Relaxed surfaces of HfMo6S14Cl12 (P-3m1)

Miller indices refer to the conventional cell with roughly a = 12.1 Å, c = 6.5 Å. A slab's termination, or an adsorbate's site, needn't be the most stable one. Unless it was free, the lattice is the bulk crystal's, which may come from another functional.

A (01-11) slab (24 Cl, 2 Hf, 12 Mo and 28 S atoms), relaxed in r2SCAN+D4 with the first 36 atoms held:
66
Lattice="11.8673 0 0 5.9337 12.1725 0 0 0 28.2126" pbc="T T F"
Cl 5.934 7.968 11.308
Cl 11.867 0.709 11.397
Hf 5.934 10.425 11.353
Mo 4.591 3.306 11.476
Mo 7.276 3.306 11.476
S 10.252 7.704 11.718
S 13.483 7.704 11.718
S 11.867 3.539 12.305
Mo 5.934 1.343 12.722
S 3.423 1.468 12.73
S 8.444 1.468 12.73
Cl 3.287 5.006 12.749
Cl 8.58 5.006 12.749
Cl 7.709 10.285 13.045
Cl 16.025 10.285 13.045
Cl 11.867 11.036 13.007
S 11.867 5.341 13.217
S 5.934 3.591 13.371
S 11.867 8.581 14.841
S 5.934 6.832 14.995
Cl 5.934 1.136 15.205
Cl 1.776 1.888 15.167
Cl 10.092 1.888 15.167
Cl 9.221 7.167 15.463
Cl 14.514 7.167 15.463
S 9.357 10.705 15.482
S 14.378 10.705 15.482
Mo 11.867 10.83 15.491
S 5.934 8.634 15.907
S 4.318 4.469 16.495
S 7.549 4.469 16.495
Mo 10.525 8.866 16.737
Mo 13.21 8.866 16.737
Cl 5.934 11.463 16.815
Hf 11.867 1.748 16.86
Cl 11.867 4.204 16.904
Cl 11.867 8.657 8.11
S 11.867 5.184 9.284
S 5.934 3.319 9.501
Cl 7.703 10.442 9.677
Cl 16.031 10.442 9.677
Cl 2.64 3.668 9.952
Cl 9.228 3.668 9.952
S 9.364 7.207 9.978
S 14.371 7.207 9.978
Mo 11.867 7.375 10.009
S 5.934 5.143 10.397
S 4.318 0.973 10.989
S 7.55 0.973 10.989
Mo 10.53 5.373 11.222
Mo 13.205 5.373 11.222
Mo 4.596 6.799 16.991
Mo 7.271 6.799 16.991
S 10.251 11.199 17.224
S 13.483 11.199 17.224
S 11.867 7.029 17.815
Mo 5.934 4.797 18.204
S 3.43 4.966 18.235
S 8.437 4.966 18.235
Cl 8.573 8.504 18.26
Cl 15.161 8.504 18.26
Cl 1.77 1.73 18.536
Cl 10.098 1.73 18.536
S 11.867 8.854 18.712
S 5.934 6.989 18.929
Cl 5.934 3.516 20.102

A (21-31) slab (48 Cl, 4 Hf, 24 Mo and 56 S atoms), relaxed in r2SCAN+D4 with the first 62 atoms held:
132
Lattice="13.5417 0 0 -1.0834 17.6022 0 0 0 30.7091" pbc="T T F"
Mo 1.842 8.376 12.393
S 7.581 1.881 12.467
Cl 2.799 6.084 12.599
Cl 8.837 14.518 12.563
Cl 11.319 2.086 12.706
Cl 6.621 7.828 13.047
S 4.077 9.364 12.979
Cl 1.976 14.435 12.96
S 2.457 10.55 13.197
Mo 3.157 16.625 13.151
Cl 7.925 4.705 13.326
Mo 11.065 13.849 13.465
S -0.455 12.674 13.575
S 5.134 15.331 13.564
Hf 8.829 6.961 13.686
S 4.572 1.248 13.797
S 11.441 16.193 13.808
Mo 6.593 0.073 13.906
Cl 9.733 9.217 14.046
S 1.659 3.371 14.175
Mo -0.123 14.899 14.22
Cl 11.037 6.093 14.325
S 0.039 4.558 14.392
Cl 1.057 17.089 14.412
Cl 6.34 11.835 14.666
Cl 1.318 7.838 14.773
Cl 7.738 17.006 14.809
S 10.078 12.041 14.905
Mo 2.275 5.546 14.979
S 4.491 4.635 15.084
S 4.297 15.963 15.291
S 10.219 2.6 15.418
S 10.025 13.927 15.625
Mo 12.242 13.016 15.731
S 4.439 6.521 15.804
Cl 6.779 1.556 15.9
Cl -0.343 10.724 15.936
Cl 8.177 6.727 16.043
Cl -0.082 1.474 16.297
S 0.936 14.004 16.317
Cl 3.479 12.469 16.384
Mo 1.098 3.663 16.489
S -0.684 15.191 16.534
Cl 4.783 9.345 16.663
Mo 9.007 0.887 16.803
S 3.075 2.369 16.901
S 9.945 17.315 16.912
Hf 5.687 11.601 17.023
S 9.383 3.232 17.145
S 1.43 5.888 17.134
Mo 3.451 4.713 17.244
Cl 6.591 13.858 17.383
S 12.059 8.012 17.512
Mo 11.36 1.937 17.558
Cl 12.541 4.127 17.75
S 10.439 9.199 17.73
Cl 7.896 10.734 17.662
Cl 3.198 16.476 18.003
Cl 5.679 4.045 18.146
Cl 11.718 12.479 18.11
S 6.936 16.682 18.242
Mo 12.675 10.187 18.316
Cl 7.005 16.034 7.313
S 6.731 11.938 7.473
S 5.151 13.154 7.818
Mo 7.471 14.039 8.335
Cl 12.881 8.564 8.395
S 9.614 13.029 8.381
Cl 13.291 0.938 8.556
S 1.81 10.943 8.783
S 9.661 14.965 9.22
Cl 10.284 2.763 9.386
Cl 5.073 9.908 9.592
Mo 6.247 12.124 9.825
S 2.575 8.071 10.168
Mo 0.583 9.25 10.192
S 8.203 10.787 10.181
Hf 12.228 1.937 10.437
Cl -0.245 4.082 10.461
S 0.991 11.584 10.523
S 6.633 14.367 10.458
Mo 8.63 13.114 10.57
Cl 9.773 17.214 10.643
Cl 4.846 2.903 10.656
S 3.729 16.375 10.829
Mo 2.987 10.283 10.892
Cl 4.17 12.507 11.133
S 2.033 17.528 11.101
Cl 9.586 7.144 11.391
Cl 10.85 12.364 11.445
S -0.295 7.357 11.568
S 7.609 -0.001 11.727
Mo 5.405 0.921 11.653
Cl 0.718 1.115 11.831
S 7.387 11.397 11.929
S 12.284 15.53 12.104
S -0.426 9.214 12.352
S 1.401 9.349 18.357
S 2.233 3.032 18.605
S 7.13 7.166 18.78
Cl 0.257 17.447 18.878
S 7.991 0.961 18.982
Mo 10.195 0.039 19.056
S 1.27 11.205 19.141
Cl 3.666 6.198 19.264
Cl 4.931 11.419 19.318
S 12.483 1.035 19.608
Cl 10.347 6.055 19.576
Mo 11.529 8.279 19.817
S 10.788 2.187 19.88
Cl 4.744 1.348 20.066
Mo 5.887 5.448 20.139
Cl 9.671 15.659 20.053
S -0.016 6.978 20.187
Cl 1.22 14.48 20.248
S 7.884 4.195 20.251
Hf 2.289 16.625 20.272
S 6.314 7.775 20.528
Mo 0.392 9.312 20.517
S 11.942 10.492 20.541
Mo 8.27 6.439 20.884
Cl 9.443 8.655 21.117
Cl 4.233 15.8 21.323
S 4.855 3.598 21.489
S 12.707 7.619 21.926
Cl 2.309 0.022 22.153
S 4.903 5.533 22.328
Cl 1.635 9.999 22.314
Mo 7.045 4.523 22.374
S 9.366 5.408 22.891
S 7.786 6.625 23.236
Cl 7.512 2.529 23.396

A (10-10) slab (24 Cl, 2 Hf, 12 Mo and 28 S atoms), relaxed in r2SCAN+D4 with the first 43 atoms held:
66
Lattice="6.5226 0 0 0 11.8673 0 0 0 37.2351" pbc="T T F"
S 5.219 5.934 12.976
S 6.147 0 13.503
Mo 0.449 4.591 13.751
Mo 0.449 7.276 13.751
S 4.411 0 14.536
Cl 4.986 3.287 14.504
Cl 4.986 8.58 14.504
S 2.111 5.934 14.842
Cl 1.537 2.646 14.874
Cl 1.537 9.221 14.874
Mo 6.073 1.343 15.627
Mo 6.073 10.525 15.627
S 0.375 5.934 15.875
S 1.304 0 16.402
S 4.411 1.616 17.335
S 4.411 10.252 17.335
Cl 4.615 5.934 17.777
S 6.147 2.51 17.851
S 6.147 9.357 17.851
Mo 6.073 0 17.952
Cl 1.907 4.158 18.803
Cl 1.907 7.709 18.803
Cl 1.537 0 19.458
Hf 3.261 5.934 19.828
Cl 4.986 0 20.198
Cl 4.615 4.158 20.853
Cl 4.615 7.709 20.853
Mo 0.449 0 21.703
S 0.375 2.51 21.804
S 0.375 9.357 21.804
Cl 1.907 5.934 21.878
S 2.111 1.616 22.321
S 2.111 10.252 22.321
S 5.219 0 23.254
S 6.147 5.934 23.781
Mo 0.449 1.343 24.029
Mo 0.449 10.525 24.029
Cl 4.986 2.646 24.781
S 4.411 5.934 24.814
Cl 4.986 9.221 24.781
S 2.111 0 25.119
Cl 1.537 3.287 25.152
Cl 1.537 8.58 25.152
Cl 4.753 0 8.271
Cl 1.72 1.679 9.166
Cl 1.72 10.188 9.166
Cl 5.808 5.934 9.448
Hf 3.205 0 10.025
Cl 4.442 1.843 11.213
Cl 4.442 10.024 11.213
Mo 0.422 5.934 11.418
S 0.327 3.42 11.56
S 0.327 8.448 11.56
S 2.09 4.327 12.003
S 2.09 7.541 12.003
Cl 2.015 0 12.311
Mo 6.074 4.597 25.91
Mo 6.074 7.271 25.91
S 0.363 0 26.149
S 1.281 5.934 26.834
S 4.359 4.271 27.585
S 4.359 7.597 27.585
S 6.154 3.464 28.133
S 6.154 8.403 28.133
Mo 5.949 5.934 28.239
Cl 5.737 5.934 30.562

A (11-21) slab (36 Cl, 3 Hf, 18 Mo and 42 S atoms), relaxed in r2SCAN+D4 with the first 52 atoms held:
99
Lattice="13.5417 0 0 -2.0583 13.3844 0 0 0 31.1892" pbc="T T F"
S 6.323 1.299 12.172
Mo 7.676 11.828 12.222
Mo 11.267 6.681 12.61
S 12.111 8.855 12.797
Cl 3.224 11.365 12.842
Cl 9.905 10.976 12.953
Cl 2.504 6.068 13.203
Mo 5.323 12.656 13.215
S 7.943 1.601 13.34
Cl 10.743 4.346 13.317
S 9.103 7.574 13.523
Cl 5.365 7.827 13.711
S 0.066 12.032 13.692
S 6.464 10.57 14.029
Hf 4.713 5.493 14.114
S 2.961 0.416 14.199
Cl 4.06 3.158 14.516
S 7.3 12.337 14.535
S 0.322 3.411 14.704
Cl 12.224 6.64 14.911
S 1.482 9.385 14.888
Cl 6.921 4.918 15.025
Mo 2.043 11.714 15.013
Cl 13.062 0.01 15.274
S 10.855 2.13 15.431
Cl 4.143 13.004 15.385
Mo 11.7 4.305 15.618
Mo -0.31 12.542 16.006
S 3.102 9.687 16.056
S -1.35 10.382 16.083
Cl 3.809 6.013 16.338
Cl 8.758 8.634 16.278
S 0.375 4.265 16.534
Mo 12.876 2.105 16.611
S 9.464 4.96 16.561
Mo 0.867 10.342 16.999
Cl 8.424 1.643 17.232
S 1.711 12.517 17.186
Cl 1.563 1.253 17.343
Mo 10.523 2.933 17.604
Cl 5.646 9.729 17.592
S 11.084 5.262 17.729
Cl 0.343 8.007 17.706
S -1.297 11.236 17.913
S 5.266 2.31 18.082
Cl 8.506 11.489 18.101
S 11.664 0.847 18.418
Hf 7.854 9.154 18.503
S 6.103 4.077 18.588
S 12.5 2.615 18.924
Cl 7.202 6.82 18.905
S 3.464 7.073 19.093
Cl 1.847 0.889 7.952
Cl 8.186 1.847 9.33
S 10.487 8.333 9.317
Cl 12.547 2.237 9.44
S 11.281 10.164 9.835
Cl 2.017 3.863 10.006
Hf 1.28 1.62 10.101
Cl 0.957 8.951 10.177
S 8.608 13.068 10.291
S 11.908 5.733 10.495
Mo -1.096 8.059 10.639
Cl -1.528 12.643 10.816
Cl 7.845 9.72 10.891
S 5.655 11.935 10.994
Cl 3.435 0.91 11.087
Mo 8.583 0.674 11.248
Mo 10.077 8.883 11.62
S -0.036 6.029 11.701
S 9.049 6.717 11.699
Cl 5.55 4.871 11.953
S 10.823 0.593 12.074
Cl 0.283 1.991 12.513
S 4.65 12.985 19.133
Cl 10.154 8.558 19.347
Cl 1.829 10.274 19.341
Mo 7.235 1.952 19.382
Cl 2.672 3.68 19.55
Cl 9.308 3.255 19.802
S 0.365 5.772 19.791
Mo 1.271 7.94 19.985
S 3.783 0.62 20.343
Mo 4.875 2.771 20.367
S 6.203 13.291 20.38
Cl 7.101 9.769 20.741
Mo 2.431 5.713 20.934
S -0.987 8.595 20.928
S 3.465 7.875 20.953
Mo 5.993 0.469 21.245
S 6.861 2.58 21.632
Cl 4.664 4.856 21.711
Mo 0.053 6.542 21.942
S 0.665 8.834 22.123
S 3.864 1.406 22.212
Cl 11.519 5.714 22.466
S 1.152 4.37 22.629
Cl 4.321 12.63 23.161
S 1.986 6.099 23.27

A (21-30) slab (36 Cl, 3 Hf, 18 Mo and 42 S atoms), relaxed in r2SCAN+D4 with the first 51 atoms held:
99
Lattice="6.5226 0 0 0 31.398 0 0 0 30.1834" pbc="T T F"
S 0.375 2.588 12.426
S 4.411 16.11 12.38
S 2.111 24.059 12.495
S 6.147 15.095 12.575
Cl 1.907 13.227 12.934
Cl 4.986 26.67 13.042
S 2.111 3.264 13.206
Mo 0.449 4.993 13.152
S 6.147 30.104 13.173
Hf 3.261 11.214 13.322
S 4.411 19.163 13.438
Mo 6.073 17.434 13.492
S 0.375 23.721 13.471
Cl 1.537 27.155 13.602
Cl 4.615 9.2 13.709
S 0.375 7.332 14.069
S 4.411 29.766 14.149
S 6.147 19.839 14.218
S 2.111 6.318 14.264
S 5.219 4.485 14.617
Mo 6.073 28.14 14.74
Mo 0.449 2.963 14.91
Cl 4.615 12.556 14.872
Cl 1.537 16.942 14.914
Cl 4.986 1.485 15.194
Cl 1.537 0.758 15.334
Cl 1.907 10.542 15.259
Cl 4.615 23.098 15.269
Cl 4.986 16.699 15.614
Mo 6.073 30.678 15.619
Cl 1.907 21.085 15.656
Mo 0.449 5.5 15.789
S 1.304 29.155 15.912
S 0.375 13.801 16.31
S 4.411 27.323 16.264
S 2.111 3.875 16.38
S 6.147 26.309 16.459
Cl 1.907 24.441 16.819
Cl 4.986 6.486 16.927
Mo 0.449 16.206 17.036
S 6.147 9.92 17.057
S 2.111 14.478 17.091
Hf 3.261 22.427 17.206
S 4.411 30.377 17.322
S 0.375 3.537 17.356
Mo 6.073 28.648 17.376
Cl 1.537 6.971 17.486
Cl 4.615 20.414 17.594
S 4.411 9.582 18.033
S 0.375 18.545 17.954
S 6.147 31.053 18.103
Cl 5.956 25.998 7.388
Cl 4.913 0.434 8.385
S 0.329 22.844 8.534
Cl 1.899 29.909 8.509
S 6.21 18.902 9.302
S 2.095 23.488 9.29
Mo 0.501 25.273 9.276
Cl 0.641 15.582 9.36
Cl 1.828 1.734 9.663
Hf 3.269 31.248 9.93
S 4.443 18.56 10.229
S 0.399 27.577 10.26
S 2.157 26.549 10.416
Cl 4.526 29.077 10.508
S 5.236 24.753 10.646
Mo 6.053 16.905 10.854
Mo 0.444 23.188 11.017
Cl 5.865 5.634 11.278
Cl 4.987 21.688 11.32
Cl 1.537 20.952 11.466
Cl 4.72 11.911 11.556
Mo 6.084 19.469 11.742
Cl 4.463 1.219 11.759
Mo 0.462 25.712 11.914
Cl 1.791 9.912 11.954
S 1.3 17.883 11.973
Cl 2.024 30.461 12.058
S 2.136 17.55 18.115
Mo 6.079 7.955 18.612
S 5.234 15.776 18.575
Cl 4.701 23.692 18.649
Mo 0.449 14.187 18.786
Cl 4.986 12.691 19.043
Cl 1.79 21.682 18.979
Cl 1.544 11.949 19.18
Cl 0.772 28.007 19.215
Mo 6.083 10.49 19.488
Mo 0.504 16.751 19.665
S 1.301 8.933 19.882
S 4.408 7.113 20.14
S 6.176 6.14 20.337
S 2.107 15.086 20.285
S 4.415 10.218 21.215
S 0.347 14.747 21.231
Cl 5.949 18.088 21.173
Mo 6.032 8.457 21.266
S 6.187 10.857 21.969
Cl 0.516 7.774 23.235

A (21-30) slab (36 Cl, 3 Hf, 18 Mo and 42 S atoms), relaxed in r2SCAN+D4 with the first 51 atoms held:
99
Lattice="6.5226 0 0 0 31.398 0 0 0 30.1834" pbc="T T F"
S 0.375 2.588 12.426
S 4.411 16.11 12.38
S 2.111 24.059 12.495
S 6.147 15.095 12.575
Cl 1.907 13.227 12.934
Cl 4.986 26.67 13.042
S 2.111 3.264 13.206
Mo 0.449 4.993 13.152
S 6.147 30.104 13.173
Hf 3.261 11.214 13.322
S 4.411 19.163 13.438
Mo 6.073 17.434 13.492
S 0.375 23.721 13.471
Cl 1.537 27.155 13.602
Cl 4.615 9.2 13.709
S 0.375 7.332 14.069
S 4.411 29.766 14.149
S 6.147 19.839 14.218
S 2.111 6.318 14.264
S 5.219 4.485 14.617
Mo 6.073 28.14 14.74
Mo 0.449 2.963 14.91
Cl 4.615 12.556 14.872
Cl 1.537 16.942 14.914
Cl 4.986 1.485 15.194
Cl 1.537 0.758 15.334
Cl 1.907 10.542 15.259
Cl 4.615 23.098 15.269
Cl 4.986 16.699 15.614
Mo 6.073 30.678 15.619
Cl 1.907 21.085 15.656
Mo 0.449 5.5 15.789
S 1.304 29.155 15.912
S 0.375 13.801 16.31
S 4.411 27.323 16.264
S 2.111 3.875 16.38
S 6.147 26.309 16.459
Cl 1.907 24.441 16.819
Cl 4.986 6.486 16.927
Mo 0.449 16.206 17.036
S 6.147 9.92 17.057
S 2.111 14.478 17.091
Hf 3.261 22.427 17.206
S 4.411 30.377 17.322
S 0.375 3.537 17.356
Mo 6.073 28.648 17.376
Cl 1.537 6.971 17.486
Cl 4.615 20.414 17.594
S 4.411 9.582 18.033
S 0.375 18.545 17.954
S 6.147 31.053 18.103
Cl 5.956 25.995 7.388
Cl 4.915 0.417 8.376
S 0.33 22.841 8.535
Cl 1.896 29.904 8.503
S 6.209 18.903 9.302
S 2.096 23.486 9.291
Mo 0.501 25.271 9.276
Cl 0.639 15.582 9.36
Cl 1.829 1.726 9.648
Hf 3.269 31.243 9.925
S 4.442 18.56 10.229
S 0.399 27.575 10.258
S 2.157 26.548 10.416
Cl 4.52 29.068 10.501
S 5.236 24.751 10.645
Mo 6.053 16.905 10.854
Mo 0.445 23.187 11.018
Cl 5.864 5.635 11.278
Cl 4.987 21.688 11.321
Cl 1.537 20.952 11.467
Cl 4.721 11.913 11.553
Cl 4.462 1.212 11.744
Mo 6.083 19.469 11.742
Cl 1.794 9.917 11.942
Mo 0.461 25.711 11.914
S 1.3 17.883 11.972
Cl 2.022 30.457 12.05
S 2.135 17.55 18.115
Mo 6.079 7.956 18.614
S 5.235 15.777 18.576
Cl 4.703 23.696 18.646
Mo 0.449 14.186 18.786
Cl 4.985 12.696 19.044
Cl 1.791 21.688 18.981
Cl 1.544 11.951 19.182
Cl 0.772 28.007 19.214
Mo 6.082 10.49 19.489
Mo 0.505 16.75 19.665
S 1.297 8.932 19.892
S 4.403 7.113 20.139
S 6.173 6.142 20.339
S 2.107 15.085 20.284
S 4.409 10.222 21.214
S 0.347 14.748 21.231
Cl 5.953 18.088 21.176
Mo 6.02 8.459 21.27
S 6.182 10.859 21.968
Cl 0.391 7.76 23.289

A (01-12) slab (48 Cl, 4 Hf, 24 Mo and 56 S atoms), relaxed in r2SCAN+D4 with the first 71 atoms held:
132
Lattice="11.8673 0 0 0 21.5649 0 0 0 30.3876" pbc="T T F"
S 0 16.174 11.705
S 5.934 17.905 12.003
Cl 3.287 5.186 12.176
Cl 8.58 5.186 12.176
Hf 5.934 10.782 12.209
Cl 3.287 16.379 12.243
Cl 8.58 16.379 12.243
S 5.934 3.66 12.416
S 1.616 13.506 12.551
S 10.252 13.506 12.551
S 0 5.391 12.713
Cl 5.934 13.146 12.879
S 0 17.683 13.047
S 3.423 19.795 13.165
S 8.444 19.795 13.165
Mo 5.934 19.913 13.205
Cl 5.934 0.818 13.562
Mo 1.343 15.637 13.619
Mo 10.525 15.637 13.619
Cl 1.776 1.554 13.717
Cl 10.092 1.554 13.717
Cl 4.158 10.215 13.81
Cl 7.709 10.215 13.81
Mo 4.591 17.697 13.908
Mo 7.276 17.697 13.908
Cl 0 10.951 13.965
Mo 0 13.421 14.322
S 2.51 13.539 14.362
S 9.357 13.539 14.362
S 5.934 15.65 14.48
Cl 0 20.187 14.647
S 5.934 6.378 14.813
S 4.318 19.827 14.976
S 7.549 19.827 14.976
S 0 8.109 15.111
Hf 0 0.986 15.318
Cl 2.646 16.955 15.284
Cl 9.221 16.955 15.284
Cl 2.646 6.582 15.351
Cl 9.221 6.582 15.351
S 0 15.429 15.524
S 4.318 3.71 15.66
S 7.549 3.71 15.66
S 5.934 17.16 15.822
Cl 0 3.35 15.988
S 5.934 7.887 16.155
S 2.51 9.999 16.273
S 9.357 9.999 16.273
Mo 0 10.117 16.313
Mo 4.591 5.841 16.727
Mo 7.276 5.841 16.727
Cl 0 12.587 16.67
Cl 4.158 13.323 16.826
Cl 7.709 13.323 16.826
Cl 1.776 0.419 16.918
Cl 10.092 0.419 16.918
Mo 1.343 7.901 17.017
Mo 10.525 7.901 17.017
Cl 5.934 1.155 17.073
Mo 5.934 3.625 17.43
S 3.423 3.743 17.47
S 8.444 3.743 17.47
S 0 5.854 17.588
Cl 5.934 10.391 17.756
S 0 18.147 17.922
S 1.616 10.031 18.084
S 10.252 10.031 18.084
S 5.934 19.878 18.22
Cl 3.287 7.159 18.393
Cl 8.58 7.159 18.393
Hf 5.934 12.755 18.426
Cl 0 17.952 7.833
Cl 1.697 21.252 7.913
Cl 10.17 21.252 7.913
S 5.934 4.46 8.623
S 0 6.403 8.892
Hf 0 19.968 8.964
Cl 0 2.683 9.114
Cl 2.712 4.759 9.109
Cl 9.155 4.759 9.109
Cl 0 10.231 9.098
S 4.328 1.797 9.416
S 7.54 1.797 9.416
S 5.934 5.972 9.985
S 2.493 8.092 10.142
S 9.375 8.092 10.142
Mo 0 8.257 10.284
Mo 4.585 3.917 10.516
Mo 7.282 3.917 10.516
Cl 4.195 11.154 10.585
Cl 7.673 11.154 10.585
Cl 1.661 19.507 10.726
Cl 10.207 19.507 10.726
Mo 1.322 5.972 10.804
Mo 10.545 5.972 10.804
Cl 5.934 20.762 10.86
S 0 3.854 10.992
Mo 5.934 1.675 11.195
S 3.419 1.803 11.213
S 8.448 1.803 11.213
Cl 5.934 8.272 11.798
S 1.663 8.075 11.977
S 10.205 8.075 11.977
Cl 3.283 18.299 18.422
Cl 8.584 18.299 18.422
S 1.681 15.391 18.482
S 10.187 15.391 18.482
S 5.934 5.63 18.634
S 0 7.385 18.926
Cl 5.934 15.308 18.892
S 3.415 0.134 19.365
S 8.453 0.134 19.365
Mo 5.934 0.28 19.423
S 0 19.496 19.416
Cl 5.934 2.744 19.798
Mo 1.345 17.417 19.759
Mo 10.522 17.417 19.759
Cl 4.206 12.421 20.104
Cl 7.661 12.421 20.104
Mo 4.583 19.576 20.09
Mo 7.285 19.576 20.09
Mo 0 15.125 20.169
S 2.497 15.29 20.322
S 9.371 15.29 20.322
S 5.934 17.51 20.61
S 4.322 0.121 21.186
S 7.546 0.121 21.186
Cl 0 13.212 21.432
Cl 2.665 18.69 21.482
Cl 9.203 18.69 21.482
S 0 16.914 21.643
S 5.934 19.042 21.982

A (11-20) slab (24 Cl, 2 Hf, 12 Mo and 28 S atoms), relaxed in r2SCAN+D4 with the first 20 atoms held:
66
Lattice="6.5226 0 0 0 20.5548 0 0 0 26.2261" pbc="T T F"
Mo 6.073 6.077 11.489
Mo 0.449 14.478 11.489
S 4.411 7.784 11.762
S 2.111 12.77 11.762
Cl 4.615 1.025 11.922
Cl 1.907 19.53 11.922
S 6.147 8.301 12.656
S 0.375 12.254 12.656
Cl 1.537 5.324 12.792
Cl 4.986 15.231 12.792
Cl 4.986 4.954 13.434
Cl 1.537 15.601 13.434
S 0.375 1.977 13.57
S 6.147 18.578 13.57
Cl 1.907 9.252 14.304
Cl 4.615 11.303 14.304
S 2.111 2.493 14.464
S 4.411 18.062 14.464
Mo 0.449 4.201 14.737
Mo 6.073 16.354 14.737
Cl 0.565 4.98 7.078
Cl 5.958 15.575 7.078
S 6.178 8.27 7.641
S 0.345 12.285 7.641
Cl 4.766 0.937 8.486
S 4.416 7.772 8.51
S 2.107 12.783 8.51
Cl 1.757 19.618 8.486
Mo 6.018 6.021 8.81
Mo 0.504 14.534 8.81
Hf 3.261 0 10.065
S 1.288 6.782 10.059
Mo 6.075 8.387 10.146
Mo 0.448 12.168 10.146
S 5.235 13.773 10.059
S 6.134 3.921 10.172
S 4.385 4.956 10.185
Cl 1.536 9.898 10.159
Cl 4.987 10.656 10.159
S 2.137 15.599 10.185
S 0.388 16.634 10.172
Cl 1.992 2.161 10.26
Cl 4.53 18.393 10.26
S 2.137 5.322 16.041
Cl 4.53 8.116 15.966
Cl 1.992 12.439 15.966
S 4.385 15.233 16.041
Cl 4.987 0.379 16.067
Mo 0.448 1.891 16.08
S 0.388 6.356 16.054
S 6.134 14.198 16.054
Mo 6.075 18.664 16.08
Cl 1.536 20.176 16.067
S 5.235 3.495 16.167
Hf 3.261 10.277 16.161
S 1.288 17.059 16.167
Mo 0.504 4.256 17.416
Mo 6.018 16.298 17.416
S 2.107 2.505 17.716
Cl 1.757 9.341 17.74
Cl 4.766 11.214 17.74
S 4.416 18.05 17.716
S 0.345 2.008 18.585
S 6.178 18.547 18.585
Cl 5.958 5.298 19.149
Cl 0.565 15.257 19.149

A (12-31) slab (48 Cl, 4 Hf, 24 Mo and 56 S atoms), relaxed in r2SCAN+D4 with the first 90 atoms held:
132
Lattice="13.5417 0 0 1.0834 17.6022 0 0 0 32.6589" pbc="T T F"
Cl 10.482 3.05 11.965
S 3.85 15.867 12.011
Cl 3.621 2.7 12.17
S 8.302 15.187 12.158
Cl 9.26 8.481 12.295
Cl 12.121 10.312 12.349
S 5.522 8.773 12.414
S 5.828 0.608 12.547
S 7.325 3.908 12.622
Cl 13.958 14.223 12.636
S 8.161 5.746 12.672
Mo 6.067 16.057 12.908
Mo 3.358 9.866 13.076
S 0.181 2.575 13.312
Cl 9.009 11.7 13.348
S 1.017 4.413 13.362
S 2.514 7.713 13.437
Cl 10.846 15.612 13.635
S 3.903 17.15 13.57
Cl 13.706 17.442 13.689
Cl 4.721 5.621 13.814
S 1.123 10.736 13.826
Mo 9.302 3.928 13.98
Cl 11.401 5.271 14.019
S 5.575 10.056 13.973
Cl 5.543 13.972 14.175
S 8.741 1.642 14.44
Mo 4.535 7.983 14.586
Mo 6.949 4.978 14.735
Hf 13.054 15.282 14.661
S 2.743 11.32 14.882
Cl 7.024 16.591 15.147
S 5.909 2.906 15.348
Cl 13.624 7.69 15.303
Mo 2.182 9.033 15.341
S 10.361 2.226 15.495
Cl 6.763 7.341 15.507
Cl 12.402 13.121 15.633
Cl 1.721 14.952 15.686
S 8.664 13.413 15.752
S 8.97 5.248 15.884
Cl 2.475 1.261 15.974
S 10.466 8.548 15.959
S 11.303 10.386 16.009
Mo 8.125 3.096 16.246
Mo 6.5 14.507 16.413
S 3.323 7.216 16.65
S 4.159 9.054 16.7
Cl 12.15 16.341 16.685
S 5.655 12.354 16.775
S 5.961 4.189 16.907
Cl 12.904 2.65 16.973
Cl 2.223 4.481 17.026
Cl 7.862 10.261 17.152
S 4.264 15.377 17.163
Mo 12.443 8.569 17.318
S 8.716 14.697 17.31
Cl 1.001 9.912 17.356
Cl 7.601 1.011 17.512
S 11.882 6.282 17.777
Mo 7.676 12.624 17.924
Hf 1.571 2.32 17.998
Mo 10.09 9.619 18.073
S 5.884 15.96 18.219
Cl 9.082 3.63 18.484
Cl 3.224 12.331 18.64
S 9.05 7.546 18.686
Mo 5.323 13.674 18.679
S 13.502 6.866 18.833
Cl 9.905 11.981 18.845
Cl 0.919 0.16 18.97
Cl 3.779 1.991 19.024
S 10.722 0.452 19.089
S 12.111 9.889 19.222
Cl 5.617 5.902 19.311
S 13.608 13.189 19.297
S 14.444 15.027 19.347
Mo 11.267 7.736 19.583
Mo 8.558 1.545 19.751
Cl 0.667 3.379 20.023
S 6.464 11.856 19.987
S 7.3 13.694 20.037
S 8.797 16.995 20.112
S 9.103 8.829 20.245
Cl 2.504 7.291 20.31
Cl 5.365 9.121 20.364
S 6.323 2.415 20.501
Cl 11.004 14.902 20.489
S 10.775 1.735 20.648
Cl 4.143 14.552 20.694
Cl 13.277 5.892 7.626
S 2.351 4.199 9.086
Cl 10.686 9.453 9.312
S 5.32 16.928 9.271
S 5.048 1.175 9.401
Mo 13.765 5.35 9.795
Cl 8.251 0.044 10.044
S 12.914 3.21 10.013
Cl 7.616 10.867 10.376
Cl 10.499 12.85 10.431
Cl 1.563 1.011 10.472
S 11.509 6.127 10.529
S 2.449 5.461 10.669
Mo 7.261 16.894 10.668
Cl 2.788 10.18 10.878
S 6.685 14.608 11.087
Mo 1.38 3.376 11.244
Hf 9.902 10.685 11.224
Mo 3.796 0.346 11.408
S 13.083 6.758 11.612
Mo 12.576 4.421 12.012
Mo 2.05 13.181 20.647
S 1.542 10.844 21.047
Mo 10.829 17.257 21.251
Hf 4.723 6.918 21.435
Mo 13.245 14.226 21.415
S 7.94 2.994 21.572
Cl 11.837 7.422 21.781
Mo 7.364 0.708 21.991
S 12.177 12.142 21.99
S 3.116 11.475 22.13
Cl 4.126 4.752 22.228
Cl 13.062 16.591 22.186
Cl 7.01 6.736 22.283
S 1.711 14.392 22.646
Cl 6.374 17.558 22.615
Mo 0.861 12.252 22.864
Cl 3.939 8.149 23.347
S 9.577 16.428 23.258
S 9.305 0.674 23.388
S 12.274 13.403 23.573
Cl 1.348 11.71 25.033
